Relaxed structures: P63/mmc Cr2AlC(0001) on P-62m TaN(10-10)

13 cells of Cr2AlC(0001) on 6 of TaN(10-10), with [2-750] along [1-219]; the film is strained by +2.0% and −1.2% in the plane and −0.4% along its normal. The learned potential PET-MAD placed the film on the substrate, for up to three pairs of terminations. DFT then relaxed up to 6 Å on each side of the interface, with the rest of the substrate held and the rest of the film rigid, and the same atoms of each slab alone.

The interface (26 Al, 26 C, 52 Cr, 54 N and 54 Ta atoms), relaxed in r2SCAN+rVV10:
212
Lattice="8.7149 5.1927 0 -8.7149 5.1927 0 0 0 38.4" pbc="T T F"
N -5.805 4.114 6.768
N -2.9 4.114 6.768
N 0.005 4.114 6.768
N 2.91 4.114 6.768
N 5.815 4.114 6.768
N 0.005 9.307 6.768
Ta -4.353 2.806 7.149
Ta -1.448 2.806 7.149
Ta 1.457 2.806 7.149
Ta 4.362 2.806 7.149
Ta -1.448 7.999 7.149
Ta 1.457 7.999 7.149
Ta 0.001 0.018 8.424
Ta -5.809 5.21 8.424
Ta -2.904 5.21 8.424
Ta 0.001 5.21 8.424
Ta 2.906 5.21 8.424
Ta 5.811 5.21 8.424
N -2.901 2.041 8.514
N 0.004 2.041 8.514
N 2.909 2.041 8.514
N -2.901 7.234 8.514
N 0.004 7.234 8.514
N 2.909 7.234 8.514
Ta -4.356 2.601 10.016
Ta -1.451 2.601 10.016
Ta 1.454 2.6 10.016
Ta 4.359 2.6 10.016
Ta -1.451 7.793 10.016
Ta 1.454 7.793 10.016
N -5.809 4.197 10.219
N -2.904 4.197 10.219
N 0.001 4.197 10.219
N 2.906 4.197 10.219
N 5.811 4.197 10.219
N 0.001 9.389 10.219
N 0.001 1.585 11.245
N -5.809 6.778 11.245
N -2.904 6.778 11.245
N 0.001 6.778 11.245
N 2.906 6.778 11.245
N 5.811 6.778 11.245
Ta -7.262 5.196 11.486
Ta -4.357 5.196 11.486
Ta -1.452 5.196 11.486
Ta 1.453 5.196 11.486
Ta 4.358 5.196 11.486
Ta 7.263 5.196 11.486
Ta -2.905 2.596 12.999
Ta 0 2.596 12.999
Ta 2.905 2.596 12.999
N -5.81 4.636 12.999
N -2.905 4.636 12.999
N 0 4.636 12.999
N 2.905 4.636 12.999
N 5.81 4.636 12.999
Ta -2.905 7.789 12.999
Ta 0 7.789 12.999
Ta 2.905 7.789 12.999
N 0 9.829 12.999
Ta -7.261 5.178 14.511
Ta -4.359 5.187 14.504
Ta -1.45 5.189 14.501
Ta 1.453 5.19 14.511
Ta 4.355 5.185 14.514
Ta 7.262 5.179 14.513
N 0.004 1.555 14.727
N 5.808 6.75 14.732
N -5.811 6.758 14.737
N -2.906 6.766 14.748
N 0.002 6.768 14.753
N 2.904 6.762 14.751
N -2.902 4.167 15.718
N 0.006 4.183 15.747
N -5.81 4.19 15.784
N 2.902 4.202 15.794
N 5.802 4.21 15.81
N 0.002 9.393 15.795
Ta -1.444 2.567 15.931
Ta 1.447 2.579 15.944
Ta 4.345 2.596 15.958
Ta -1.455 7.796 15.966
Ta 1.456 7.79 15.981
Ta 4.365 7.776 15.958
N -2.853 1.962 17.395
N -0.006 1.968 17.385
N 2.855 1.967 17.408
N -2.923 7.24 17.436
N -0.007 7.252 17.448
Ta -2.909 5.213 17.473
Ta 0.011 5.219 17.538
N 2.934 7.22 17.462
Ta -5.808 5.135 17.639
Ta 2.899 5.188 17.642
Ta 5.805 5.145 17.679
Ta -0.005 10.349 17.65
Ta -4.241 2.646 18.839
Ta 1.396 2.627 18.846
Ta 4.281 2.583 18.832
Ta -1.43 2.665 18.834
Ta -1.472 7.831 18.891
Ta 1.457 7.786 18.91
N -2.863 4.161 19.108
N -0.014 4.107 19.158
N -5.747 4.023 19.413
N 2.908 4.084 19.359
N -0.012 9.265 19.425
N 5.737 3.992 19.532
Cr 4.383 5.113 20.746
Cr -5.612 5.536 20.886
Cr 0.414 1.239 20.984
Cr -0.182 3.967 21.041
Cr -2.935 4.655 20.956
Cr 1.796 6.014 20.99
Cr -1.466 9.458 20.96
Cr -2.337 1.97 21.094
Cr 2.507 3.219 21.079
Cr -0.833 6.797 21.091
Cr -3.469 7.666 21.072
Cr 3.633 8.086 21.095
Cr 0.995 8.847 21.145
C -4.017 5.97 21.919
C 2.022 1.582 22.013
C -1.358 5.152 22.002
C 6.004 5.542 21.972
C 3.317 6.397 22.018
C -0.693 2.393 22.067
C -3.419 3.183 22.102
C 4.071 3.614 22.109
C 1.357 4.401 22.09
C 0.684 7.186 22.142
C -6.116 4.046 22.178
C -1.948 7.985 22.168
C -0.029 10.073 22.169
Cr -1.174 0.81 23.141
Cr 0.909 2.786 23.121
Cr -1.811 3.591 23.122
Cr 5.597 4.059 23.145
Cr -4.49 4.446 23.121
Cr 2.94 4.811 23.127
Cr 0.231 5.557 23.137
Cr -2.474 6.338 23.094
Cr 4.875 6.746 23.114
Cr -5.103 7.171 23.088
Cr -7.159 5.268 23.165
Cr 2.226 7.565 23.192
Cr -0.444 8.412 23.208
Al 0.437 1.228 25.234
Al -2.247 2.009 25.227
Al 2.481 3.2 25.214
Al -0.218 3.999 25.221
Al 7.149 4.423 25.246
Al -2.899 4.814 25.219
Al 4.474 5.213 25.233
Al -5.571 5.631 25.231
Al 1.798 5.991 25.232
Al -0.892 6.781 25.228
Al -3.558 7.597 25.221
Al 3.819 8.005 25.225
Al 1.139 8.811 25.254
Cr -1.12 0.802 27.306
Cr 0.891 2.799 27.306
Cr -1.79 3.598 27.306
Cr 5.584 3.997 27.306
Cr -4.472 4.397 27.306
Cr 2.902 4.796 27.306
Cr -7.153 5.196 27.306
Cr 0.221 5.595 27.306
Cr -2.461 6.394 27.306
Cr 4.913 6.794 27.306
Cr -5.142 7.193 27.306
Cr 2.232 7.592 27.306
Cr -0.45 8.391 27.306
C 2.001 1.597 28.383
C -0.68 2.396 28.383
C -3.362 3.195 28.383
C 4.013 3.595 28.383
C -6.043 3.994 28.383
C 1.331 4.394 28.383
C -1.351 5.192 28.383
C 6.024 5.592 28.383
C -4.032 5.991 28.383
C 3.342 6.391 28.383
C 0.661 7.19 28.383
C -2.021 7.989 28.383
C -0.01 9.986 28.383
Cr 0.433 1.194 29.436
Cr -2.248 1.992 29.436
Cr 2.444 3.191 29.436
Cr -0.237 3.99 29.436
Cr 7.137 4.389 29.436
Cr -2.919 4.789 29.436
Cr 4.455 5.188 29.436
Cr -5.6 5.587 29.436
Cr 1.774 5.987 29.436
Cr -0.908 6.786 29.436
Cr -3.589 7.585 29.436
Cr 3.785 7.984 29.436
Cr 1.103 8.783 29.436
Al -1.131 0.802 31.604
Al 0.881 2.799 31.604
Al -1.801 3.598 31.604
Al 5.573 3.997 31.604
Al -4.482 4.397 31.604
Al 2.892 4.796 31.604
Al -7.164 5.195 31.604
Al 0.21 5.595 31.604
Al -2.471 6.394 31.604
Al 4.903 6.793 31.604
Al -5.153 7.193 31.604
Al 2.221 7.592 31.604
Al -0.46 8.391 31.604

The strained slab of P63/mmc Cr2AlC(0001) alone (26 Al, 26 C and 52 Cr atoms), relaxed in r2SCAN+rVV10:
104
Lattice="8.7149 5.1927 0 -8.7149 5.1927 0 0 0 24" pbc="T T F"
Cr 0.485 1.186 6.749
Cr -2.197 1.984 6.75
Cr 2.496 3.182 6.75
Cr -0.186 3.981 6.749
Cr 7.188 4.38 6.749
Cr -2.867 4.78 6.749
Cr 4.507 5.179 6.75
Cr -5.549 5.58 6.749
Cr 1.825 5.979 6.75
Cr -0.856 6.778 6.75
Cr -3.538 7.577 6.75
Cr 3.837 7.976 6.75
Cr 1.155 8.774 6.75
C 2.053 1.589 7.749
C -0.628 2.388 7.749
C -3.31 3.187 7.749
C 4.064 3.586 7.75
C -5.992 3.986 7.749
C 1.383 4.385 7.749
C -1.299 5.184 7.749
C 6.075 5.584 7.749
C -3.98 5.983 7.748
C 3.394 6.383 7.749
C 0.712 7.181 7.75
C -1.969 7.98 7.749
C 0.042 9.978 7.749
Cr -1.076 0.79 8.834
Cr 0.935 2.788 8.834
Cr -1.747 3.586 8.834
Cr 5.628 3.986 8.834
Cr -4.428 4.385 8.834
Cr 2.946 4.785 8.834
Cr -7.11 5.184 8.834
Cr 0.264 5.583 8.834
Cr -2.417 6.383 8.833
Cr 4.957 6.782 8.834
Cr -5.098 7.181 8.834
Cr 2.276 7.581 8.834
Cr -0.406 8.38 8.834
Al 0.504 1.203 10.914
Al -2.177 2.002 10.914
Al 2.515 3.2 10.914
Al -0.166 3.999 10.914
Al 7.208 4.398 10.914
Al -2.848 4.798 10.914
Al 4.527 5.197 10.914
Al -5.529 5.596 10.914
Al 1.845 5.996 10.914
Al -0.837 6.795 10.914
Al -3.518 7.594 10.914
Al 3.856 7.993 10.914
Al 1.175 8.792 10.914
Cr -1.073 0.79 12.994
Cr 0.939 2.787 12.994
Cr -1.743 3.586 12.994
Cr 5.631 3.985 12.994
Cr -4.424 4.385 12.994
Cr 2.95 4.784 12.994
Cr -7.106 5.183 12.994
Cr 0.268 5.583 12.994
Cr -2.413 6.382 12.994
Cr 4.961 6.781 12.994
Cr -5.095 7.181 12.994
Cr 2.279 7.58 12.994
Cr -0.402 8.379 12.994
C 2.049 1.585 14.071
C -0.633 2.384 14.071
C -3.314 3.183 14.071
C 4.06 3.582 14.071
C -5.996 3.982 14.071
C 1.378 4.381 14.071
C -1.303 5.18 14.071
C 6.071 5.58 14.071
C -3.985 5.979 14.071
C 3.389 6.378 14.071
C 0.708 7.177 14.071
C -1.974 7.976 14.071
C 0.038 9.973 14.071
Cr 0.481 1.181 15.124
Cr -2.201 1.98 15.124
Cr 2.492 3.178 15.124
Cr -0.19 3.977 15.124
Cr 7.184 4.377 15.124
Cr -2.871 4.776 15.124
Cr 4.503 5.176 15.124
Cr -5.553 5.575 15.124
Cr 1.821 5.974 15.124
Cr -0.86 6.773 15.124
Cr -3.542 7.572 15.124
Cr 3.833 7.972 15.124
Cr 1.151 8.771 15.124
Al -1.083 0.789 17.292
Al 0.928 2.787 17.292
Al -1.754 3.585 17.292
Al 5.621 3.985 17.292
Al -4.435 4.384 17.292
Al 2.939 4.784 17.292
Al -7.117 5.183 17.292
Al 0.258 5.583 17.292
Al -2.424 6.381 17.292
Al 4.95 6.781 17.292
Al -5.105 7.18 17.292
Al 2.269 7.58 17.292
Al -0.413 8.379 17.292

The interface (26 Al, 26 C, 52 Cr, 54 N and 54 Ta atoms), relaxed in r2SCAN+rVV10:
212
Lattice="8.7149 5.1927 0 -8.7149 5.1927 0 0 0 38.4" pbc="T T F"
N 0.005 1.691 7.037
N -5.805 6.883 7.037
N -2.9 6.883 7.037
N 0.005 6.883 7.037
N 2.91 6.883 7.037
N 5.815 6.883 7.037
Ta -7.262 5.429 7.062
Ta -4.357 5.429 7.062
Ta -1.452 5.429 7.062
Ta 1.453 5.429 7.062
Ta 4.358 5.429 7.062
Ta 7.263 5.429 7.062
N -5.808 4.234 7.989
N -2.903 4.234 7.989
N 0.002 4.234 7.989
N 2.907 4.234 7.989
N 5.812 4.234 7.989
N 0.002 9.427 7.989
Ta -4.355 2.652 8.327
Ta -1.45 2.652 8.327
Ta 1.455 2.652 8.327
Ta 4.36 2.652 8.327
Ta -1.45 7.845 8.327
Ta 1.455 7.845 8.327
N -2.903 2.042 9.822
N 0.002 2.042 9.822
N 2.907 2.042 9.822
N -2.903 7.235 9.822
N 0.002 7.235 9.822
N 2.907 7.235 9.822
Ta 0.001 0 9.856
Ta -5.809 5.192 9.856
Ta -2.904 5.192 9.856
Ta 0.001 5.192 9.856
Ta 2.906 5.192 9.856
Ta 5.811 5.192 9.856
Ta -1.452 2.595 11.334
Ta 1.453 2.595 11.334
Ta -4.357 7.788 11.334
Ta -1.452 7.788 11.334
Ta 1.453 7.788 11.334
Ta 4.358 7.788 11.334
N -5.81 4.173 11.612
N -2.905 4.173 11.612
N 0 4.173 11.612
N 2.905 4.173 11.612
N 5.81 4.173 11.612
N 0 9.366 11.612
N 0 1.577 12.576
N -5.81 6.769 12.576
N -2.905 6.769 12.576
N 0 6.769 12.576
N 2.905 6.769 12.576
N 5.81 6.769 12.576
Ta -7.263 5.193 12.844
Ta -4.358 5.193 12.844
Ta -1.453 5.193 12.844
Ta 1.452 5.193 12.844
Ta 4.357 5.193 12.844
Ta 7.262 5.193 12.844
Ta -0.002 2.593 14.347
Ta 2.911 2.592 14.342
N -5.822 4.623 14.332
N -2.912 4.632 14.318
N 0.001 4.645 14.307
N 2.911 4.636 14.32
N 5.82 4.625 14.336
N -0.002 9.811 14.347
Ta -2.912 2.589 14.351
Ta -2.9 7.784 14.355
Ta 0.001 7.783 14.364
Ta 2.898 7.783 14.354
Ta -4.37 5.182 15.818
Ta -1.459 5.221 15.797
Ta 1.456 5.215 15.798
Ta 4.369 5.182 15.821
Ta -7.271 5.158 15.852
Ta 7.266 5.161 15.858
N -0.009 1.548 16.113
N -5.788 6.74 16.098
N 5.787 6.746 16.124
N -2.891 6.765 16.124
N 2.889 6.768 16.131
N -0.001 6.784 16.157
N -0.005 4.139 16.864
N -2.941 4.132 16.964
N 2.941 4.14 16.969
N -5.848 4.136 17.076
N 5.842 4.133 17.073
N 0.001 9.36 17.166
Ta -1.477 2.645 17.313
Ta 1.478 2.625 17.274
Ta -4.33 7.769 17.397
Ta 4.33 7.789 17.39
Ta -1.435 7.744 17.504
Ta 1.434 7.731 17.471
Ta -0.078 0.381 18.707
Ta 0.071 4.867 18.739
Ta -2.901 5.179 18.683
Ta 2.946 5.244 18.685
Ta -5.914 5.397 18.699
Ta 5.813 5.395 18.693
N 2.897 2.171 18.785
N 0.024 2.522 18.804
N -2.91 7.134 18.845
N -2.953 2.238 18.928
N 2.897 7.242 18.895
N -0.013 7.164 19.133
Cr 1.558 7.695 20.466
Cr 4.268 7.07 20.622
Cr -1.005 8.588 20.616
Cr -1.734 1.039 20.838
Cr 2.932 2.239 20.8
Cr 0.232 2.966 20.805
Cr -2.39 3.849 20.771
Cr 4.891 4.292 20.776
Cr -3.071 6.728 20.84
Cr -5.022 4.679 20.85
Cr -7.717 5.431 20.878
Cr -0.43 5.944 20.856
Cr 2.217 4.982 20.96
C 3.179 8.239 21.733
C 0.502 8.996 21.727
C -2.871 2.243 21.827
C 4.481 2.671 21.837
C -0.848 4.239 21.841
C 6.513 4.644 21.789
C 3.832 5.486 21.835
C -0.174 1.41 21.917
C 1.798 3.385 21.876
C -3.464 5.077 21.868
C -6.151 5.849 21.918
C 1.147 6.273 21.866
C -1.537 7.095 21.872
Cr -1.303 2.636 22.931
Cr -3.977 3.413 22.876
Cr 3.391 3.835 22.945
Cr -6.643 4.175 22.873
Cr 0.675 4.646 22.942
Cr 8.085 4.986 22.887
Cr -1.946 5.455 22.93
Cr 5.383 5.852 22.886
Cr -4.613 6.258 22.933
Cr 2.725 6.707 22.859
Cr 0.066 7.504 22.908
Cr -2.631 8.297 22.876
Cr 1.39 1.821 22.951
Al -1.726 1.049 24.987
Al 2.973 2.264 25.006
Al 0.277 3.06 25.003
Al -2.405 3.862 24.991
Al 4.986 4.268 24.995
Al -5.082 4.644 24.985
Al 2.297 5.075 24.996
Al -7.756 5.424 24.994
Al -0.382 5.871 25.007
Al -3.056 6.672 25.003
Al 4.306 7.061 24.984
Al 1.632 7.859 24.995
Al -1.054 8.654 24.998
Cr 1.393 1.851 27.072
Cr -1.288 2.65 27.072
Cr -3.97 3.449 27.072
Cr 3.404 3.849 27.072
Cr -6.652 4.248 27.072
Cr 0.723 4.648 27.072
Cr 8.097 5.047 27.072
Cr -1.959 5.446 27.072
Cr 5.415 5.846 27.072
Cr -4.64 6.245 27.072
Cr 2.734 6.645 27.072
Cr 0.052 7.444 27.072
Cr -2.629 8.242 27.072
C -0.178 1.449 28.149
C -2.86 2.248 28.149
C 1.833 3.446 28.149
C -0.849 4.245 28.149
C 6.526 4.644 28.149
C -3.53 5.044 28.149
C 3.844 5.443 28.149
C -6.212 5.842 28.149
C 1.162 6.242 28.149
C -1.519 7.041 28.149
C -4.201 7.84 28.149
C 3.174 8.239 28.149
C 0.492 9.038 28.149
Cr -1.747 1.045 29.202
Cr 2.946 2.243 29.202
Cr 0.265 3.042 29.202
Cr -2.417 3.841 29.202
Cr 4.957 4.24 29.202
Cr -5.098 4.64 29.202
Cr 2.276 5.039 29.202
Cr -7.78 5.439 29.202
Cr -0.406 5.838 29.202
Cr -3.087 6.637 29.202
Cr 4.287 7.036 29.202
Cr 1.605 7.835 29.202
Cr -1.076 8.634 29.202
Al 1.383 1.851 31.37
Al -1.299 2.65 31.37
Al -3.981 3.449 31.37
Al 3.394 3.848 31.37
Al -6.662 4.248 31.37
Al 0.712 4.647 31.37
Al 8.086 5.047 31.37
Al -1.969 5.446 31.37
Al 5.405 5.846 31.37
Al -4.651 6.245 31.37
Al 2.723 6.644 31.37
Al 0.042 7.443 31.37
Al -2.64 8.242 31.37

The interface (26 Al, 26 C, 52 Cr, 54 N and 54 Ta atoms), relaxed in r2SCAN+rVV10:
212
Lattice="8.7149 5.1927 0 -8.7149 5.1927 0 0 0 38.4" pbc="T T F"
Ta -2.898 2.646 6.897
Ta 0.007 2.646 6.897
Ta 2.912 2.646 6.897
Ta -2.898 7.839 6.897
Ta 0.007 7.839 6.897
Ta 2.912 7.839 6.897
N -5.807 4.528 7.035
N -2.902 4.528 7.035
N 0.003 4.528 7.035
N 2.908 4.528 7.035
N 5.813 4.528 7.035
N 0.003 9.721 7.035
Ta -7.259 5.159 8.392
Ta -4.354 5.159 8.392
Ta -1.449 5.159 8.392
Ta 1.456 5.159 8.392
Ta 4.361 5.159 8.392
Ta 7.266 5.159 8.392
N 0.003 1.628 8.617
N -5.807 6.821 8.617
N -2.902 6.821 8.617
N 0.003 6.821 8.617
N 2.908 6.821 8.617
N 5.813 6.821 8.617
N -5.807 4.198 9.703
N -2.902 4.198 9.703
N 0.003 4.198 9.703
N 2.908 4.198 9.703
N 5.813 4.198 9.703
N 0.003 9.39 9.703
Ta -4.355 2.612 9.927
Ta -1.45 2.612 9.927
Ta 1.455 2.612 9.927
Ta 4.36 2.612 9.927
Ta -1.45 7.804 9.927
Ta 1.455 7.804 9.927
Ta 0.002 0.012 11.443
N -2.903 2.032 11.421
N 0.002 2.032 11.421
N 2.907 2.032 11.421
Ta -5.808 5.205 11.443
Ta -2.903 5.205 11.443
Ta 0.002 5.205 11.443
Ta 2.907 5.205 11.443
Ta 5.812 5.205 11.443
N -2.903 7.225 11.421
N 0.002 7.225 11.421
N 2.907 7.225 11.421
Ta -4.357 2.596 12.933
Ta -1.453 2.596 12.933
Ta 1.453 2.596 12.933
Ta 4.357 2.596 12.933
Ta -1.452 7.789 12.933
Ta 1.452 7.789 12.933
N -5.81 4.173 13.2
N -2.905 4.173 13.2
N 0 4.173 13.2
N 2.905 4.173 13.2
N 5.81 4.173 13.2
N 0 9.366 13.2
N 0.001 1.571 14.148
N -0.002 6.767 14.148
N 5.811 6.766 14.149
N -5.811 6.762 14.156
N -2.911 6.763 14.156
N 2.907 6.771 14.151
Ta -7.262 5.19 14.449
Ta -1.456 5.196 14.45
Ta 1.45 5.198 14.437
Ta 4.358 5.193 14.442
Ta 7.262 5.19 14.441
Ta -4.359 5.191 14.464
Ta -2.892 2.603 15.901
Ta -0.003 2.604 15.897
Ta 2.893 2.602 15.907
N 2.903 4.65 15.929
N 5.808 4.629 15.938
N -0.002 4.653 15.942
Ta -2.913 7.783 15.915
Ta -0.005 7.792 15.903
Ta 2.912 7.808 15.906
N -0.006 9.826 15.942
N -5.813 4.647 15.977
N -2.908 4.649 15.967
Ta 4.352 5.222 17.437
Ta 7.256 5.19 17.438
Ta 1.461 5.257 17.424
Ta -7.281 5.226 17.469
Ta -4.366 5.238 17.523
Ta -1.45 5.245 17.457
N -0.011 1.552 17.643
N 5.855 6.736 17.637
N -5.863 6.766 17.665
N -2.92 6.78 17.684
N 0.006 6.796 17.681
N 2.924 6.802 17.67
Ta -4.276 2.658 18.742
Ta -1.425 2.662 18.741
N 0.03 4.285 18.708
N 2.888 4.332 18.706
Ta 1.399 2.694 18.764
Ta 4.272 2.665 18.752
N -2.846 4.218 18.759
N 5.739 4.186 18.776
Ta -1.456 7.859 18.793
Ta 1.483 7.915 18.776
N -0.067 9.438 18.764
N -5.833 4.299 18.941
Cr 0.231 4.626 20.746
Cr 2.971 5.381 20.658
Cr -2.48 3.974 20.816
Cr -6.975 5.117 20.785
Cr 5.694 6.409 20.806
Cr -5.205 3.195 20.9
Cr 5.165 3.569 20.872
Cr -4.381 6.03 20.914
Cr -0.891 9.526 20.855
Cr -0.331 1.951 20.954
Cr 2.385 2.672 21.006
Cr -1.678 6.746 20.99
Cr 0.913 7.517 21.041
C 1.863 4.305 21.841
C 4.556 5.172 21.795
C -3.533 2.747 21.866
C -0.845 3.537 21.899
C -2.854 5.541 21.933
C 7.262 5.927 21.876
C 2.533 7.051 21.875
C 1.239 1.517 21.971
C -5.503 4.797 21.958
C -0.15 6.225 21.951
C -4.746 7.549 21.998
C -2.052 8.355 21.988
C 0.586 9.16 21.962
Cr 3.496 3.985 22.945
Cr 1.448 5.853 22.933
Cr 4.092 6.706 22.921
Cr 0.112 0.347 23.006
Cr -1.958 2.331 22.959
Cr 0.755 3.154 22.998
Cr -3.943 4.319 22.992
Cr 6.143 4.777 22.954
Cr -1.271 5.077 22.981
Cr -5.924 6.326 23.037
Cr -3.228 7.149 23.037
Cr 2.107 8.732 23.038
Cr -0.556 7.923 23.065
Al -0.343 1.922 25.067
Al 2.358 2.744 25.071
Al -5.011 3.104 25.069
Al 5.037 3.547 25.068
Al -2.344 3.905 25.077
Al 0.337 4.719 25.071
Al -7.04 5.114 25.086
Al 3.017 5.518 25.059
Al -4.349 5.907 25.088
Al 5.684 6.315 25.057
Al -1.666 6.697 25.088
Al 1.03 7.488 25.081
Al -1.012 9.525 25.079
Cr 0.105 0.336 27.15
Cr -1.907 2.333 27.15
Cr 0.775 3.132 27.15
Cr 3.457 3.931 27.15
Cr -3.918 4.33 27.15
Cr 6.138 4.73 27.15
Cr -1.236 5.129 27.15
Cr 1.445 5.928 27.15
Cr -5.929 6.327 27.15
Cr 4.127 6.727 27.15
Cr -3.247 7.126 27.15
Cr -0.566 7.925 27.15
Cr 2.116 8.724 27.15
C 1.215 1.537 28.227
C 3.896 2.336 28.227
C -3.478 2.736 28.227
C -0.796 3.535 28.227
C 1.885 4.334 28.227
C -5.489 4.733 28.227
C 4.567 5.132 28.227
C -2.808 5.532 28.227
C 7.248 5.931 28.227
C -0.126 6.331 28.227
C 2.556 7.13 28.227
C -2.137 8.328 28.227
C 0.544 9.127 28.227
Cr -0.353 1.941 29.28
Cr 2.328 2.74 29.28
Cr -5.046 3.14 29.28
Cr 5.01 3.539 29.28
Cr -2.365 3.939 29.28
Cr 0.317 4.737 29.28
Cr -7.057 5.137 29.28
Cr 2.998 5.536 29.28
Cr -4.376 5.936 29.28
Cr 5.68 6.335 29.28
Cr -1.694 6.735 29.28
Cr 0.987 7.534 29.28
Cr -1.024 9.531 29.28
Al 0.094 0.336 31.448
Al -1.917 2.333 31.448
Al 0.764 3.132 31.448
Al 3.446 3.931 31.448
Al -3.928 4.331 31.448
Al 6.128 4.73 31.448
Al -1.247 5.129 31.448
Al 1.435 5.928 31.448
Al -5.939 6.328 31.448
Al 4.116 6.727 31.448
Al -3.258 7.127 31.448
Al -0.576 7.925 31.448
Al 2.105 8.724 31.448
